Relaxed crystal structures

Y2Th2O7 (R-3m), relaxed in r2SCAN:
{"group": "R-3m", "cell": {"a": 3.847, "c": 36.506}, "sites": [["Y", "6c", 0, 0, 0.3706], ["Th", "6c", 0, 0, 0.2123], ["O", "3a", 0, 0, 0], ["O", "6c", 0, 0, 0.2808], ["O", "6c", 0, 0, 0.4318], ["O", "6c", 0, 0, 0.1443]]}

Y2Hf2O7 (Amm2), relaxed in r2SCAN:
{"group": "Amm2", "cell": {"a": 3.468, "b": 7.627, "c": 10.493}, "sites": [["Y", "2a", 0, 0, 0], ["Y", "2a", 0, 0, 0.4924], ["Hf", "4e", 0.5, 0.2648, 0.2632], ["O", "4d", 0, 0.2143, 0.1446], ["O", "4d", 0, 0.2521, 0.3854], ["O", "2b", 0.5, 0, 0.6326], ["O", "2b", 0.5, 0, 0.3241], ["O", "2b", 0.5, 0, 0.8759]]}

YPaO4 (C2/m), relaxed in r2SCAN:
{"group": "C2/m", "cell": {"a": 12.644, "b": 3.814, "c": 6.509, "beta": 99.36}, "sites": [["Pa", "4i", 0.8774, 0, 0.1299], ["Y", "4i", 0.6274, 0, 0.3786], ["O", "4i", 0.064, 0, 0.1777], ["O", "4i", 0.6893, 0, 0.0493], ["O", "4i", 0.8149, 0, 0.4236], ["O", "4i", 0.4395, 0, 0.3028]]}
